Relaxed structures from a DFT study of the aqueous cleavage of the Si-Si bond of SiH(OH)-SiH2 in the ring SiH(OH)(SiH2)3 (a cluster model of amorphous silicon) by HF; 3 further explicit waters

They can include metastable forms and fragments. Learned potentials proposed many of the starting structures.

The reactants' complex (1 F, 15 H, 4 O and 4 Si atoms, singlet), relaxed in B3LYP-D4 in a continuum of water:
24
pbc="F F F"
O -0.69 -1.716 0.216
Si -0.165 -0.717 1.44
Si 0.091 1.607 1.066
Si 1.857 1.538 2.641
Si 2.091 -0.767 2.154
F 0.256 0.508 -3.18
O 0.975 -1.765 -1.856
O -1.941 1.152 -2.454
O -2.986 -0.823 -1.012
H -0.074 -1.776 -0.573
H -1.082 -0.943 2.588
H 0.656 1.865 -0.288
H -1.052 2.53 1.294
H 1.372 1.759 4.029
H 3.035 2.409 2.39
H 2.998 -0.931 0.984
H 2.513 -1.704 3.228
H -3.373 -1.52 -1.564
H 0.788 -0.939 -2.354
H -0.681 0.795 -2.854
H 1.888 -1.671 -1.542
H -1.909 1.932 -1.876
H -2.21 -1.241 -0.568
H -2.354 0.419 -1.909

The products' complex (1 F, 15 H, 4 O and 4 Si atoms, singlet), relaxed in B3LYP-D4 in a continuum of water:
24
pbc="F F F"
O -0.292 1.189 -1.652
Si -1.348 -0.017 -1.978
Si -0.549 -2.106 -1.26
Si 0.115 -1.924 0.986
Si -1.614 -0.963 2.248
F -1.588 -0.078 -3.595
O 2.406 1.691 1.057
O -0.144 2.673 0.718
O 2.26 0.655 -1.462
H -1.979 0.358 1.671
H -2.655 0.384 -1.413
H -1.643 -3.107 -1.385
H 0.584 -2.527 -2.128
H 0.454 -3.267 1.532
H 1.326 -1.066 1.071
H -1.206 -0.764 3.664
H -2.818 -1.835 2.217
H 2.381 0.949 1.68
H 1.484 2.049 1.05
H 2.428 1.018 -0.553
H -0.801 2.351 1.353
H -0.331 2.178 -0.111
H 0.699 0.995 -1.653
H 2.831 1.165 -2.056

An intermediate (1 F, 15 H, 4 O and 4 Si atoms, singlet), relaxed in B3LYP-D4 in a continuum of water:
24
pbc="F F F"
O 1.064 -0.653 1.465
Si -0.073 -1.441 0.43
Si -1.376 -0.371 -1.232
Si -3.382 -1.035 -0.21
Si -2.149 -0.925 1.8
F 1.303 -1.806 -0.631
O 0.805 3.103 0.035
O 2.508 1.206 0.431
O 2.902 -0.008 -1.786
H 0.655 -0.301 2.27
H -0.331 -2.9 0.62
H -1.109 -0.577 -2.688
H -1.272 1.104 -0.99
H -4.567 -0.156 -0.419
H -3.765 -2.419 -0.609
H -2.655 -1.859 2.861
H -2.398 0.447 2.359
H 2.356 -0.777 -1.496
H 0.005 2.709 -0.354
H 1.099 3.764 -0.612
H 1.963 0.469 0.894
H 1.86 1.977 0.258
H 3.799 -0.356 -1.912
H 2.757 0.804 -0.483

An intermediate (1 F, 15 H, 4 O and 4 Si atoms, singlet), relaxed in B3LYP-D4 in a continuum of water:
24
pbc="F F F"
O 0.087 -1.172 -1.404
Si -1.237 -0.236 -1.726
Si -0.682 2.03 -1.967
Si 0.625 2.659 -0.112
Si 2.182 0.925 0.263
F -2.249 -0.368 -0.431
O -1.502 -0.189 2.325
O 0.717 -1.433 1.933
O 0.022 -3.332 0.344
H 0.783 -0.772 -0.823
H -1.956 -0.926 -2.819
H 0.093 2.122 -3.237
H -1.948 2.794 -2.153
H -0.345 2.778 1.019
H 1.097 4.057 -0.375
H 3.02 1.074 -0.989
H 3.107 1.568 1.274
H -0.007 -2.768 -0.46
H -1.925 -0.192 1.446
H -0.173 -0.965 2.144
H 0.484 -2.245 1.347
H 1.235 -0.768 1.32
H 0.7 -4.004 0.168
H -2.129 -0.638 2.914
